Relaxed structures from a DFT study of an adatom of Sb on free-standing monolayer phosphorene

They can include metastable forms and reference structures, such as a clean host or a free molecule. Learned potentials proposed many of the starting structures, and made any amorphous part.

A slab (P144Sb, charge +2, net moment 1 μB), relaxed in r2SCAN+rVV10:
145
Lattice="19.7268 0 0 0 27.5215 0 0 0 18" pbc="T T F"
P 8.264 2.74 7.117
P 1.702 2.78 7.122
P 4.978 2.785 7.072
P 6.64 4.238 7.111
P 3.339 4.265 7.104
P 14.73 20.989 7.117
P 18.033 20.963 7.11
P 16.393 22.441 7.077
P 19.67 22.447 7.128
P 13.107 22.486 7.123
P 11.505 25.638 7.142
P 14.79 25.626 7.126
P 18.069 25.608 7.144
P 1.656 25.673 7.072
P 3.303 27.139 7.143
P 6.581 27.121 7.127
P 9.865 27.108 7.141
P 16.442 27.095 7.149
P 19.715 27.074 7.07
P 11.557 2.702 7.172
P 14.844 2.669 7.229
P 0.014 4.197 7.189
P 9.926 4.186 7.158
P 13.214 4.153 7.204
P 1.662 7.308 7.185
P 4.958 7.314 7.167
P 8.25 7.307 7.172
P 11.539 7.291 7.193
P 14.826 7.282 7.209
P 18.101 7.291 7.211
P 0.01 8.768 7.191
P 3.307 8.778 7.175
P 6.607 8.778 7.174
P 9.9 8.764 7.185
P 13.184 8.751 7.2
P 16.458 8.759 7.203
P 1.645 11.879 7.189
P 4.934 11.881 7.188
P 8.221 11.881 7.19
P 11.508 11.881 7.191
P 14.795 11.878 7.192
P 18.083 11.877 7.191
P -0.001 13.347 7.188
P 3.288 13.349 7.191
P 6.576 13.349 7.192
P 9.863 13.346 7.191
P 13.15 13.346 7.19
P 16.438 13.346 7.188
P 14.764 16.449 7.176
P 18.064 16.45 7.176
P 1.634 16.459 7.192
P 4.913 16.469 7.205
P 8.187 16.477 7.202
P 11.471 16.464 7.186
P 3.27 17.937 7.213
P 6.545 17.946 7.213
P 9.832 17.937 7.196
P 13.121 17.921 7.175
P 16.412 17.913 7.17
P 19.709 17.92 7.187
P 1.63 21.03 7.194
P 11.444 21.041 7.164
P 8.157 21.074 7.212
P 9.814 22.525 7.179
P 6.527 22.557 7.236
P 8.217 25.643 7.157
P 4.93 25.652 7.152
P 13.154 27.104 7.154
P 18.149 2.677 7.253
P 16.493 4.127 7.251
P 4.878 21.1 7.259
P 3.222 22.55 7.259
P 0.136 0.464 9.108
P 1.507 24.765 9.11
P 9.87 0.42 9.231
P 3.352 0.475 9.227
P 6.587 0.463 9.202
P 8.245 1.906 9.208
P 1.745 1.985 9.216
P 4.978 1.96 9.16
P 3.331 5.016 9.22
P 6.612 5.008 9.224
P 14.759 20.218 9.229
P 18.04 20.21 9.226
P 19.626 23.244 9.222
P 13.126 23.323 9.212
P 16.393 23.269 9.165
P 11.502 24.809 9.234
P 14.784 24.766 9.203
P 18.019 24.753 9.229
P 16.457 0.32 9.27
P 13.162 0.369 9.263
P 14.827 1.821 9.311
P 11.535 1.862 9.259
P 0.044 5.013 9.28
P 9.894 4.995 9.257
P 13.186 4.986 9.293
P 16.48 4.994 9.326
P 1.686 6.484 9.273
P 4.975 6.483 9.253
P 8.257 6.47 9.258
P 11.542 6.455 9.281
P 14.828 6.456 9.302
P 18.117 6.473 9.305
P 0.012 9.591 9.281
P 3.3 9.587 9.27
P 6.59 9.586 9.271
P 9.879 9.586 9.278
P 13.167 9.588 9.288
P 16.451 9.592 9.291
P 1.656 11.058 9.279
P 4.945 11.054 9.277
P 8.234 11.052 9.28
P 11.52 11.052 9.282
P 14.805 11.059 9.286
P 18.094 11.061 9.284
P 3.277 14.165 9.284
P 6.566 14.167 9.286
P 9.851 14.174 9.283
P 13.137 14.174 9.28
P 16.427 14.172 9.277
P 19.715 14.168 9.279
P 1.633 15.636 9.281
P 4.92 15.634 9.292
P 8.204 15.638 9.29
P 11.493 15.64 9.28
P 14.781 15.64 9.272
P 18.071 15.639 9.271
P 16.396 18.742 9.257
P 19.685 18.742 9.276
P 3.254 18.753 9.309
P 6.543 18.77 9.307
P 9.83 18.77 9.286
P 13.114 18.756 9.262
P 1.6 20.213 9.284
P 4.891 20.232 9.332
P 8.185 20.239 9.3
P 11.477 20.231 9.263
P 6.545 23.408 9.317
P 9.836 23.367 9.265
P 4.914 24.908 9.274
P 8.21 24.859 9.267
P 18.104 1.802 9.361
P 3.266 23.427 9.367
Sb 0.82 26.377 10.93

A slab (P144Sb, charge +1), relaxed in r2SCAN+rVV10:
145
Lattice="19.7268 0 0 0 27.5215 0 0 0 18" pbc="T T F"
P 11.459 2.739 7.11
P 14.744 2.792 7.063
P 18.025 2.781 7.117
P 13.079 4.244 7.095
P 16.389 4.267 7.092
P 1.693 20.959 7.116
P 5.004 20.98 7.116
P 0.058 22.445 7.139
P 3.339 22.433 7.08
P 6.624 22.485 7.126
P 1.66 25.61 7.146
P 4.937 25.625 7.128
P 8.221 25.635 7.143
P 18.071 25.67 7.09
P 0.011 27.073 7.086
P 9.862 27.11 7.14
P 13.145 27.118 7.125
P 16.421 27.133 7.141
P 4.884 2.671 7.23
P 8.167 2.702 7.169
P 6.513 4.159 7.205
P 9.798 4.19 7.151
P 19.713 4.198 7.182
P 1.627 7.297 7.222
P 4.902 7.286 7.221
P 8.187 7.295 7.202
P 11.473 7.313 7.178
P 14.765 7.324 7.17
P 18.064 7.316 7.193
P 3.27 8.765 7.221
P 6.543 8.76 7.218
P 9.824 8.775 7.203
P 13.115 8.788 7.186
P 16.419 8.786 7.186
P 19.717 8.774 7.206
P 1.645 11.88 7.224
P 4.935 11.878 7.225
P 8.22 11.88 7.226
P 11.505 11.882 7.224
P 14.791 11.884 7.221
P 18.081 11.883 7.221
P 0.002 13.349 7.223
P 3.292 13.347 7.222
P 6.579 13.349 7.225
P 9.864 13.351 7.23
P 13.149 13.353 7.23
P 16.438 13.352 7.228
P 1.664 16.445 7.202
P 4.968 16.442 7.2
P 8.26 16.455 7.218
P 11.541 16.471 7.235
P 14.814 16.466 7.239
P 18.092 16.457 7.223
P 0.018 17.915 7.213
P 3.318 17.907 7.188
P 6.611 17.917 7.196
P 9.897 17.935 7.222
P 13.182 17.944 7.242
P 16.456 17.933 7.243
P 8.285 21.034 7.172
P 18.097 21.029 7.208
P 11.571 21.068 7.228
P 9.915 22.523 7.187
P 11.51 25.639 7.163
P 14.795 25.645 7.16
P 3.288 27.097 7.155
P 6.573 27.105 7.156
P 1.578 2.677 7.255
P 3.234 4.129 7.252
P 14.849 21.099 7.277
P 16.506 22.55 7.279
P 13.199 22.557 7.251
P 19.589 0.47 9.118
P 14.746 1.968 9.15
P 18.221 24.765 9.129
P 9.856 0.42 9.228
P 13.138 0.468 9.196
P 16.368 0.481 9.218
P 11.479 1.911 9.2
P 17.976 1.987 9.21
P 13.112 5.004 9.209
P 16.391 5.015 9.208
P 14.749 6.481 9.248
P 1.692 20.212 9.232
P 4.971 20.222 9.23
P 0.106 23.246 9.229
P 3.338 23.264 9.163
P 6.603 23.321 9.213
P 1.717 24.751 9.228
P 4.945 24.765 9.203
P 8.226 24.813 9.234
P 3.27 0.323 9.275
P 6.568 0.37 9.263
P 4.902 1.824 9.311
P 8.192 1.867 9.255
P 3.246 4.989 9.327
P 6.542 4.981 9.296
P 9.832 4.988 9.252
P 19.681 5.009 9.273
P 1.608 6.468 9.311
P 4.899 6.452 9.31
P 8.186 6.454 9.286
P 11.468 6.468 9.258
P 18.038 6.479 9.274
P 3.277 9.587 9.311
P 6.561 9.58 9.31
P 9.847 9.578 9.3
P 13.135 9.578 9.288
P 16.425 9.581 9.285
P 19.715 9.586 9.298
P 11.493 11.049 9.309
P 14.781 11.048 9.303
P 1.633 11.056 9.312
P 4.923 11.056 9.315
P 8.206 11.05 9.313
P 18.069 11.052 9.305
P 0.014 14.171 9.311
P 3.303 14.175 9.308
P 6.59 14.174 9.313
P 9.877 14.173 9.32
P 13.16 14.168 9.323
P 16.45 14.167 9.32
P 1.659 15.642 9.298
P 4.948 15.645 9.298
P 8.236 15.645 9.312
P 11.522 15.643 9.324
P 14.807 15.636 9.325
P 18.095 15.637 9.312
P 0.045 18.747 9.296
P 3.335 18.745 9.268
P 6.616 18.757 9.278
P 9.897 18.773 9.307
P 13.184 18.775 9.332
P 16.475 18.759 9.333
P 8.251 20.239 9.273
P 11.541 20.246 9.319
P 18.13 20.218 9.299
P 9.889 23.364 9.27
P 13.18 23.41 9.329
P 11.513 24.863 9.274
P 14.812 24.911 9.285
P 1.623 1.805 9.363
P 14.837 20.238 9.352
P 16.459 23.429 9.384
Sb 18.908 26.384 10.937

A slab (P144Sb, net moment 1 μB), relaxed in r2SCAN+rVV10:
145
Lattice="19.7268 0 0 0 27.5215 0 0 0 18" pbc="T T F"
P 13.114 4.215 7.045
P 16.408 4.233 7.044
P 11.491 7.307 7.05
P 14.779 7.31 7.049
P 13.134 8.78 7.046
P 16.429 8.775 7.048
P 8.218 11.879 7.05
P 11.506 11.88 7.05
P 14.794 11.88 7.049
P 0 13.35 7.05
P 3.287 13.349 7.048
P 6.575 13.349 7.048
P 9.863 13.349 7.05
P 4.945 16.452 7.046
P 8.235 16.453 7.05
P 6.591 17.921 7.049
P 4.967 21.01 7.044
P 1.632 2.721 7.133
P 4.907 2.695 7.125
P 8.2 2.697 7.099
P 11.49 2.719 7.075
P 18.046 2.747 7.103
P 14.771 2.754 7.056
P 3.283 4.189 7.095
P 6.552 4.162 7.093
P 9.836 4.176 7.071
P 19.716 4.192 7.089
P 1.638 7.301 7.067
P 4.922 7.296 7.067
P 8.206 7.3 7.058
P 18.074 7.305 7.06
P 3.282 8.77 7.058
P 6.564 8.769 7.056
P 9.846 8.775 7.051
P 19.721 8.771 7.053
P 1.643 11.88 7.051
P 4.93 11.879 7.051
P 18.082 11.881 7.05
P 13.15 13.35 7.051
P 16.438 13.35 7.051
P 1.65 16.458 7.051
P 11.518 16.457 7.055
P 14.801 16.46 7.059
P 18.088 16.461 7.057
P 0.007 17.929 7.065
P 3.3 17.923 7.051
P 9.876 17.927 7.055
P 13.159 17.931 7.067
P 16.445 17.931 7.068
P 1.661 21.013 7.065
P 8.246 21.05 7.068
P 14.799 21.029 7.09
P 18.098 21.048 7.104
P 11.532 21.062 7.089
P 0.029 22.506 7.141
P 3.313 22.476 7.06
P 6.592 22.506 7.072
P 9.884 22.528 7.095
P 13.178 22.527 7.118
P 16.447 22.508 7.136
P 4.92 25.634 7.142
P 8.219 25.642 7.116
P 11.524 25.643 7.13
P 6.564 27.107 7.132
P 9.87 27.109 7.117
P 13.17 27.114 7.14
P 1.641 25.619 7.248
P 14.82 25.647 7.182
P 18.087 25.654 7.229
P 0.003 27.079 7.175
P 3.268 27.099 7.182
P 16.453 27.123 7.236
P 13.131 5.028 9.138
P 16.414 5.037 9.138
P 11.487 6.494 9.142
P 14.77 6.503 9.142
P 3.283 9.596 9.145
P 6.57 9.596 9.144
P 9.855 9.595 9.141
P 13.143 9.594 9.138
P 16.432 9.594 9.139
P 19.721 9.595 9.142
P 1.639 11.064 9.143
P 4.927 11.065 9.143
P 8.213 11.066 9.142
P 11.5 11.064 9.14
P 14.788 11.062 9.14
P 18.077 11.063 9.141
P 0.004 14.167 9.141
P 3.293 14.168 9.139
P 6.58 14.166 9.139
P 9.867 14.162 9.142
P 13.154 14.164 9.143
P 16.443 14.165 9.143
P 1.649 15.636 9.141
P 4.938 15.636 9.137
P 8.226 15.634 9.14
P 11.51 15.633 9.144
P 14.799 15.633 9.146
P 18.087 15.635 9.145
P 3.31 18.728 9.144
P 6.595 18.734 9.141
P 9.876 18.742 9.148
P 4.952 20.201 9.138
P 6.568 0.418 9.218
P 9.866 0.431 9.198
P 13.158 0.472 9.205
P 19.655 0.539 9.182
P 4.922 1.892 9.227
P 8.212 1.891 9.195
P 11.496 1.916 9.175
P 14.771 1.972 9.16
P 18.017 2.031 9.225
P 3.275 5.028 9.175
P 6.563 5.016 9.171
P 9.85 5.018 9.154
P 19.709 5.031 9.169
P 1.63 6.497 9.162
P 4.924 6.492 9.164
P 8.206 6.485 9.151
P 18.064 6.501 9.155
P 0.017 18.73 9.162
P 13.157 18.734 9.163
P 16.452 18.733 9.165
P 1.667 20.195 9.154
P 8.233 20.209 9.151
P 11.519 20.21 9.168
P 14.805 20.199 9.174
P 18.098 20.2 9.181
P 3.32 23.255 9.161
P 6.591 23.31 9.171
P 9.875 23.334 9.19
P 13.167 23.332 9.22
P 16.43 23.281 9.25
P 4.931 24.755 9.207
P 8.222 24.794 9.195
P 11.521 24.805 9.213
P 3.272 0.42 9.262
P 16.417 0.494 9.3
P 1.663 1.944 9.253
P 0.062 23.22 9.268
P 1.68 24.741 9.322
P 18.16 24.728 9.266
P 14.819 24.798 9.261
Sb 19.014 26.456 10.956

A slab (P144Sb, charge +1), relaxed in HSE06:
145
Lattice="19.7035 0 0 0 27.4992 0 0 0 18" pbc="T T F"
P 11.448 2.738 7.145
P 14.729 2.788 7.097
P 13.067 4.24 7.136
P 16.373 4.261 7.137
P 1.689 20.953 7.094
P 4.995 20.972 7.09
P 8.274 21.026 7.137
P 0.057 22.438 7.119
P 3.333 22.426 7.059
P 6.614 22.475 7.105
P 1.661 25.595 7.147
P 4.935 25.612 7.133
P 8.213 25.622 7.147
P 18.047 25.663 7.088
P 0.013 27.058 7.094
P 13.126 27.108 7.143
P 8.161 2.699 7.2
P 18.005 2.776 7.155
P 6.506 4.153 7.233
P 9.788 4.187 7.184
P 19.692 4.189 7.225
P 1.625 7.281 7.238
P 4.897 7.271 7.236
P 8.178 7.279 7.218
P 11.461 7.295 7.197
P 14.75 7.303 7.194
P 18.044 7.297 7.213
P 3.266 8.748 7.225
P 6.536 8.743 7.22
P 9.815 8.757 7.205
P 13.104 8.767 7.194
P 16.401 8.766 7.197
P 19.694 8.757 7.213
P 1.643 11.863 7.199
P 4.927 11.862 7.199
P 8.21 11.863 7.196
P 11.492 11.864 7.194
P 14.775 11.865 7.193
P 18.061 11.864 7.196
P 0.002 13.332 7.188
P 3.287 13.331 7.187
P 6.57 13.332 7.187
P 9.852 13.333 7.188
P 13.134 13.334 7.189
P 16.419 13.333 7.19
P 1.661 16.436 7.161
P 4.958 16.434 7.158
P 8.246 16.444 7.168
P 18.072 16.445 7.176
P 11.526 16.459 7.181
P 14.797 16.454 7.186
P 0.018 17.905 7.169
P 3.312 17.899 7.151
P 6.6 17.907 7.152
P 9.883 17.923 7.171
P 13.165 17.932 7.189
P 16.438 17.922 7.191
P 18.074 21.024 7.18
P 11.556 21.061 7.187
P 14.832 21.095 7.239
P 9.901 22.515 7.162
P 13.182 22.549 7.223
P 11.495 25.627 7.164
P 14.776 25.638 7.159
P 3.286 27.082 7.166
P 6.567 27.092 7.172
P 9.849 27.097 7.156
P 16.4 27.126 7.156
P 1.577 2.668 7.295
P 4.88 2.665 7.26
P 3.23 4.119 7.284
P 16.486 22.546 7.257
P 19.566 0.452 9.125
P 3.334 23.238 9.136
P 18.2 24.748 9.108
P 9.845 0.413 9.238
P 13.122 0.463 9.209
P 16.344 0.471 9.23
P 11.464 1.906 9.22
P 14.728 1.963 9.169
P 17.957 1.968 9.232
P 13.098 5.001 9.237
P 16.376 5.013 9.239
P 1.655 15.633 9.246
P 4.942 15.636 9.245
P 0.042 18.728 9.243
P 3.329 18.73 9.222
P 6.607 18.741 9.224
P 9.885 18.753 9.246
P 1.686 20.194 9.193
P 4.965 20.206 9.189
P 8.242 20.219 9.222
P 0.106 23.232 9.202
P 6.597 23.292 9.187
P 9.877 23.337 9.24
P 1.719 24.729 9.211
P 4.94 24.736 9.189
P 8.216 24.785 9.219
P 3.272 0.312 9.28
P 6.562 0.363 9.272
P 4.898 1.815 9.326
P 8.184 1.861 9.272
P 3.245 4.99 9.343
P 6.536 4.981 9.309
P 9.82 4.988 9.271
P 19.66 5.01 9.3
P 1.609 6.468 9.321
P 4.895 6.452 9.318
P 8.177 6.455 9.295
P 11.455 6.467 9.272
P 14.733 6.479 9.269
P 18.02 6.48 9.29
P 3.274 9.589 9.295
P 6.554 9.583 9.291
P 9.836 9.581 9.282
P 13.12 9.581 9.274
P 16.406 9.584 9.275
P 19.693 9.588 9.286
P 1.632 11.057 9.283
P 4.917 11.057 9.284
P 8.198 11.053 9.279
P 11.48 11.051 9.275
P 14.764 11.051 9.273
P 18.049 11.054 9.277
P 0.013 14.164 9.261
P 3.298 14.167 9.258
P 6.583 14.167 9.259
P 9.865 14.166 9.261
P 13.145 14.161 9.265
P 16.429 14.161 9.265
P 8.226 15.636 9.251
P 11.508 15.634 9.259
P 14.788 15.629 9.262
P 18.073 15.629 9.255
P 16.452 18.74 9.272
P 13.166 18.755 9.269
P 11.526 20.226 9.26
P 14.817 20.217 9.295
P 18.105 20.197 9.253
P 13.164 23.382 9.296
P 11.499 24.834 9.256
P 14.79 24.885 9.264
P 1.621 1.788 9.383
P 16.44 23.409 9.353
Sb 18.881 26.34 10.941

A slab (P144Sb, net moment 1 μB), relaxed in HSE06:
145
Lattice="19.7035 0 0 0 27.4992 0 0 0 18" pbc="T T F"
P 1.635 7.278 7.026
P 4.917 7.273 7.029
P 8.197 7.275 7.021
P 11.478 7.282 7.012
P 14.761 7.287 7.01
P 18.053 7.283 7.018
P 3.279 8.746 6.997
P 6.557 8.745 6.997
P 9.835 8.749 6.992
P 19.698 8.749 6.992
P 13.118 8.756 6.986
P 16.409 8.752 6.987
P 1.64 11.87 6.966
P 4.923 11.868 6.965
P 8.207 11.868 6.964
P 11.491 11.869 6.963
P 14.775 11.87 6.963
P 18.06 11.87 6.964
P -0.001 13.34 6.966
P 3.282 13.339 6.965
P 6.566 13.339 6.963
P 9.849 13.338 6.964
P 13.133 13.339 6.964
P 16.418 13.34 6.965
P 1.645 16.463 6.998
P 4.934 16.457 6.991
P 8.221 16.454 6.993
P 11.501 16.456 6.996
P 14.783 16.463 7
P 18.067 16.464 7.002
P 0.005 17.935 7.035
P 3.292 17.928 7.021
P 6.579 17.924 7.016
P 9.861 17.926 7.019
P 13.14 17.931 7.029
P 16.425 17.934 7.033
P 8.193 2.678 7.137
P 11.479 2.697 7.113
P 14.758 2.732 7.09
P 18.023 2.736 7.123
P 6.547 4.142 7.109
P 3.28 4.163 7.11
P 9.828 4.155 7.088
P 13.101 4.189 7.064
P 16.387 4.217 7.053
P 19.695 4.175 7.1
P 1.645 21.028 7.102
P 4.955 21.006 7.066
P 8.233 21.043 7.085
P 14.78 21.019 7.099
P 11.514 21.053 7.101
P 18.08 21.054 7.134
P 3.306 22.475 7.105
P 6.581 22.498 7.111
P 9.87 22.518 7.129
P 13.161 22.513 7.147
P 1.629 2.7 7.168
P 4.906 2.675 7.162
P 0.021 22.522 7.213
P 16.422 22.501 7.172
P 4.919 25.611 7.212
P 8.212 25.619 7.181
P 11.512 25.622 7.191
P 14.805 25.622 7.245
P 0.006 27.044 7.222
P 3.268 27.07 7.247
P 6.56 27.082 7.199
P 9.86 27.085 7.182
P 13.158 27.088 7.204
P 1.645 25.591 7.326
P 18.069 25.621 7.332
P 16.441 27.092 7.294
P 1.636 11.062 9.048
P 4.921 11.063 9.048
P 8.203 11.063 9.047
P 11.486 11.062 9.045
P 14.77 11.06 9.044
P 18.055 11.061 9.046
P 0.002 14.146 9.049
P 3.287 14.147 9.047
P 6.57 14.145 9.046
P 9.853 14.141 9.048
P 13.137 14.143 9.048
P 16.421 14.144 9.048
P 9.839 5.03 9.144
P 13.118 5.038 9.129
P 16.397 5.048 9.123
P 1.63 6.509 9.122
P 4.919 6.502 9.125
P 8.198 6.496 9.115
P 11.476 6.504 9.106
P 14.754 6.513 9.104
P 18.043 6.513 9.114
P 3.279 9.595 9.063
P 6.562 9.595 9.062
P 9.843 9.594 9.059
P 13.127 9.594 9.055
P 16.412 9.593 9.055
P 19.698 9.594 9.058
P 1.645 15.614 9.064
P 4.93 15.614 9.059
P 8.214 15.611 9.06
P 11.495 15.61 9.062
P 14.779 15.612 9.064
P 18.063 15.612 9.066
P 0.013 18.699 9.135
P 3.303 18.697 9.117
P 6.584 18.7 9.109
P 9.862 18.705 9.113
P 13.139 18.699 9.125
P 16.427 18.699 9.131
P 4.943 20.167 9.135
P 8.222 20.173 9.142
P 9.857 0.436 9.247
P 19.643 0.553 9.199
P 8.207 1.898 9.231
P 11.486 1.922 9.211
P 14.759 1.976 9.192
P 17.999 2.032 9.239
P 3.271 5.039 9.162
P 6.556 5.028 9.16
P 19.686 5.045 9.153
P 1.66 20.163 9.159
P 11.503 20.173 9.155
P 14.783 20.165 9.159
P 18.072 20.166 9.18
P 3.319 23.224 9.202
P 6.587 23.277 9.208
P 9.865 23.3 9.221
P 13.152 23.295 9.245
P 8.216 24.761 9.242
P 3.275 0.427 9.309
P 6.565 0.426 9.268
P 13.147 0.477 9.253
P 16.403 0.499 9.337
P 4.921 1.9 9.262
P 1.669 1.951 9.283
P 0.055 23.222 9.337
P 16.412 23.245 9.276
P 4.93 24.722 9.261
P 11.509 24.768 9.255
P 14.802 24.757 9.304
P 1.691 24.719 9.39
P 18.129 24.732 9.371
Sb 19.114 26.523 11.037

A slab (P144Sb, charge -1), relaxed in r2SCAN+rVV10:
145
Lattice="19.7268 0 0 0 27.5215 0 0 0 18" pbc="T T F"
P 1.643 11.886 6.926
P 4.929 11.883 6.924
P 8.218 11.881 6.924
P 11.509 11.881 6.924
P 14.798 11.883 6.925
P 18.084 11.885 6.926
P 0 13.357 6.924
P 3.286 13.356 6.922
P 6.574 13.353 6.921
P 9.864 13.35 6.922
P 13.154 13.353 6.921
P 16.441 13.356 6.922
P 8.221 16.457 6.949
P 11.507 16.458 6.949
P 1.647 7.293 6.985
P 4.939 7.293 6.985
P 8.221 7.291 6.986
P 11.506 7.291 6.986
P 14.789 7.293 6.986
P 18.08 7.293 6.986
P 0 8.761 6.952
P 3.293 8.762 6.954
P 6.581 8.766 6.956
P 9.864 8.762 6.958
P 13.146 8.766 6.956
P 16.434 8.762 6.955
P 1.638 16.49 6.968
P 4.927 16.477 6.955
P 14.801 16.477 6.956
P 18.089 16.49 6.968
P 6.581 17.936 6.976
P 9.864 17.929 6.969
P 13.147 17.936 6.977
P 0 17.967 7.007
P 3.286 17.955 6.987
P 16.442 17.955 6.987
P 4.949 20.996 7.035
P 14.779 20.999 7.037
P 1.665 2.741 7.119
P 4.928 2.706 7.131
P 8.219 2.685 7.13
P 11.508 2.685 7.13
P 14.798 2.706 7.132
P 18.061 2.741 7.119
P 0 4.193 7.065
P 3.316 4.211 7.05
P 6.584 4.163 7.078
P 9.863 4.152 7.081
P 13.143 4.162 7.079
P 16.411 4.211 7.051
P 1.614 21.096 7.127
P 8.22 21.06 7.054
P 11.507 21.06 7.054
P 18.114 21.096 7.128
P 3.314 22.496 7.119
P 6.561 22.507 7.094
P 9.863 22.529 7.096
P 13.165 22.508 7.095
P 16.415 22.498 7.12
P 8.204 25.65 7.188
P 11.521 25.65 7.188
P 0 27.05 7.248
P 6.546 27.11 7.222
P 9.863 27.11 7.194
P 13.179 27.11 7.221
P 0.001 22.606 7.28
P 4.9 25.641 7.266
P 14.825 25.641 7.265
P 3.246 27.094 7.329
P 16.479 27.094 7.326
P 1.633 25.617 7.487
P 18.093 25.617 7.483
P 0 9.608 9.032
P 3.289 9.61 9.033
P 6.577 9.612 9.034
P 9.864 9.613 9.035
P 13.15 9.612 9.034
P 16.439 9.61 9.033
P 1.644 11.076 9.021
P 4.932 11.078 9.02
P 8.22 11.082 9.02
P 11.507 11.082 9.02
P 14.795 11.078 9.021
P 18.084 11.076 9.022
P 9.864 14.148 9.018
P 0 14.164 9.021
P 3.287 14.162 9.018
P 6.573 14.159 9.015
P 13.154 14.159 9.016
P 16.441 14.162 9.019
P 1.644 15.631 9.044
P 4.931 15.629 9.034
P 8.222 15.62 9.03
P 11.505 15.62 9.03
P 14.796 15.628 9.035
P 18.083 15.631 9.044
P 9.863 5.049 9.139
P 0 5.058 9.132
P 3.294 5.063 9.123
P 6.578 5.053 9.139
P 13.149 5.052 9.139
P 16.433 5.063 9.124
P 1.645 6.527 9.095
P 4.94 6.528 9.095
P 8.222 6.518 9.094
P 11.505 6.518 9.094
P 14.787 6.528 9.096
P 18.082 6.527 9.095
P 0 18.721 9.125
P 3.289 18.717 9.099
P 6.583 18.702 9.083
P 9.864 18.709 9.074
P 13.144 18.702 9.084
P 16.438 18.717 9.099
P 4.943 20.174 9.117
P 8.222 20.174 9.117
P 11.505 20.175 9.117
P 14.784 20.175 9.119
P 0 0.597 9.194
P 8.221 1.915 9.24
P 11.505 1.915 9.24
P 1.65 20.188 9.18
P 18.078 20.188 9.181
P 3.292 23.225 9.22
P 16.433 23.228 9.223
P 6.568 23.28 9.21
P 9.863 23.304 9.202
P 13.157 23.281 9.211
P 8.206 24.758 9.245
P 11.519 24.758 9.246
P 9.863 0.439 9.27
P 6.559 0.463 9.288
P 13.166 0.462 9.288
P 1.681 2.046 9.252
P 4.931 1.956 9.253
P 14.795 1.955 9.254
P 18.045 2.044 9.252
P 4.906 24.717 9.308
P 14.818 24.719 9.308
P 3.268 0.497 9.37
P 16.458 0.496 9.368
P 0 23.258 9.438
P 1.639 24.78 9.575
P 18.084 24.777 9.571
Sb 0.013 26.668 11.079

A slab (P144Sb, charge -1, net moment 2 μB), relaxed in r2SCAN+rVV10:
145
Lattice="19.7268 0 0 0 27.5215 0 0 0 18" pbc="T T F"
P 3.315 4.23 7.035
P 6.605 4.202 7.044
P 1.648 7.301 7.025
P 4.944 7.305 7.019
P 8.231 7.301 7.021
P 11.516 7.293 7.027
P 14.799 7.293 7.03
P 18.086 7.296 7.029
P 0.002 8.767 7.007
P 3.294 8.769 7.005
P 6.589 8.774 7.006
P 9.876 8.768 7.011
P 13.156 8.764 7.012
P 16.441 8.763 7.01
P 1.641 11.885 6.997
P 4.929 11.884 6.998
P 8.218 11.883 6.998
P 11.505 11.882 6.997
P 14.793 11.883 6.995
P 18.082 11.884 6.996
P 3.285 13.354 7.001
P 6.574 13.352 7.001
P 9.861 13.352 7.001
P 13.148 13.352 6.995
P 16.437 13.352 6.996
P 19.725 13.354 6.999
P 1.635 16.473 7.027
P 4.921 16.473 7.027
P 8.209 16.464 7.023
P 11.49 16.463 7.016
P 14.782 16.467 7.012
P 18.076 16.473 7.02
P 6.567 17.938 7.046
P 9.849 17.936 7.035
P 13.133 17.932 7.028
P 16.427 17.937 7.033
P 19.718 17.943 7.049
P 4.947 2.744 7.068
P 8.232 2.712 7.083
P 11.52 2.691 7.104
P 14.812 2.692 7.127
P 18.094 2.716 7.132
P 1.675 2.75 7.096
P 0.004 4.193 7.076
P 9.884 4.17 7.067
P 13.167 4.157 7.085
P 16.439 4.179 7.081
P 3.278 17.944 7.051
P 4.925 21.035 7.089
P 14.759 21.018 7.051
P 18.071 21.036 7.085
P 1.624 21.062 7.12
P 8.196 21.066 7.095
P 11.479 21.057 7.074
P 6.548 22.525 7.128
P 9.841 22.535 7.108
P 13.134 22.51 7.086
P 16.411 22.486 7.082
P 11.501 25.641 7.138
P 9.853 27.111 7.137
P 3.278 22.517 7.154
P 19.702 22.527 7.177
P 4.9 25.644 7.206
P 8.199 25.646 7.15
P 14.801 25.639 7.166
P 3.264 27.119 7.241
P 6.55 27.11 7.161
P 13.154 27.106 7.15
P 16.453 27.102 7.197
P 19.721 27.075 7.176
P 1.632 25.648 7.276
P 18.079 25.621 7.268
P 3.306 5.048 9.13
P 6.589 5.037 9.135
P 9.873 5.029 9.149
P 1.658 6.513 9.133
P 4.95 6.512 9.125
P 8.234 6.502 9.126
P 11.517 6.495 9.133
P 14.8 6.501 9.139
P 18.089 6.509 9.138
P 0.001 9.601 9.099
P 3.291 9.599 9.098
P 6.58 9.6 9.099
P 9.868 9.602 9.102
P 13.155 9.601 9.102
P 16.439 9.601 9.1
P 1.645 11.066 9.095
P 4.934 11.067 9.096
P 8.223 11.068 9.096
P 11.511 11.069 9.097
P 14.797 11.07 9.094
P 18.083 11.068 9.095
P 3.281 14.162 9.103
P 6.569 14.16 9.102
P 9.858 14.158 9.102
P 13.146 14.163 9.095
P 16.431 14.164 9.096
P 19.719 14.164 9.1
P 1.637 15.63 9.114
P 4.926 15.629 9.114
P 8.214 15.627 9.112
P 11.5 15.628 9.107
P 14.787 15.632 9.103
P 18.074 15.631 9.108
P 9.849 18.733 9.141
P 13.131 18.728 9.133
P 16.415 18.723 9.14
P 14.773 20.195 9.145
P 9.856 0.436 9.221
P 13.154 0.428 9.239
P 6.561 0.476 9.231
P 0.054 0.562 9.178
P 8.224 1.919 9.194
P 11.509 1.899 9.211
P 14.802 1.898 9.242
P 1.705 2.034 9.226
P 4.947 1.974 9.183
P 0.012 5.047 9.157
P 13.161 5.028 9.163
P 16.448 5.037 9.161
P 3.276 18.727 9.16
P 6.566 18.727 9.154
P 19.708 18.726 9.161
P 1.628 20.193 9.192
P 4.921 20.195 9.174
P 8.206 20.2 9.174
P 11.492 20.2 9.157
P 18.058 20.19 9.17
P 6.554 23.331 9.24
P 9.848 23.332 9.212
P 13.132 23.313 9.194
P 16.402 23.256 9.188
P 8.2 24.8 9.237
P 11.499 24.794 9.221
P 14.791 24.757 9.237
P 16.45 0.426 9.282
P 3.302 0.496 9.307
P 18.048 1.961 9.267
P 3.294 23.271 9.27
P 19.665 23.251 9.312
P 1.573 24.754 9.336
P 4.901 24.792 9.289
P 18.032 24.754 9.353
Sb 0.593 26.536 11.005
